Relaxed surfaces of GaTi32O16 (R3m)

Miller indices refer to the conventional cell with roughly a = 3.0 Å, c = 238.9 Å. A slab's termination, or an adsorbate's site, needn't be the most stable one. Unless it was free, the lattice is the bulk crystal's, which may come from another functional.

A (0001) slab (1 Ga, 16 O and 32 Ti atoms), relaxed in r2SCAN with the first 44 atoms held:
49
Lattice="2.9535 0 0 -1.4768 2.5578 0 0 0 92.4066" pbc="T T F"
Ti 0 0 11.731
O 0 1.705 13.038
Ti 1.477 0.853 14.33
Ti 0 0 16.552
O 0 1.705 17.844
Ti 1.477 0.853 19.138
Ti 0 0 21.365
O 0 1.705 22.656
Ti 1.477 0.853 23.947
Ti 0 0 26.173
O 0 1.705 27.466
Ti 1.477 0.853 28.759
Ti 0 0 30.983
O 0 1.705 32.277
Ti 1.477 0.853 33.57
Ti 0 0 35.795
O 0 1.705 37.087
Ti 1.477 0.853 38.38
Ti 0 0 40.605
O 0 1.705 41.898
Ti 1.477 0.853 43.191
Ti 0 0 45.416
O 0 1.705 46.709
Ti 1.477 0.853 48.003
Ti 0 0 50.227
O 0 1.705 51.52
Ti 1.477 0.853 52.813
Ti 0 0 55.038
O 0 1.705 56.331
Ti 1.477 0.853 57.623
Ti 0 0 59.848
O 0 1.705 61.142
Ti 1.477 0.853 62.435
Ti 0 0 64.659
O 0 1.705 65.952
Ti 1.477 0.853 67.245
Ti 0 0 69.47
O 0 1.705 70.763
Ti 1.477 0.853 72.055
Ti 0 0 74.28
O 0 1.705 75.574
Ti 1.477 0.853 76.868
Ti 0 0 79.088
O 0 1.705 80.381
Ga 0 0 7.267
Ti 1.477 0.853 9.506
Ti 1.477 0.853 81.642
Ti 0 0 84.033
O 0 1.705 84.886
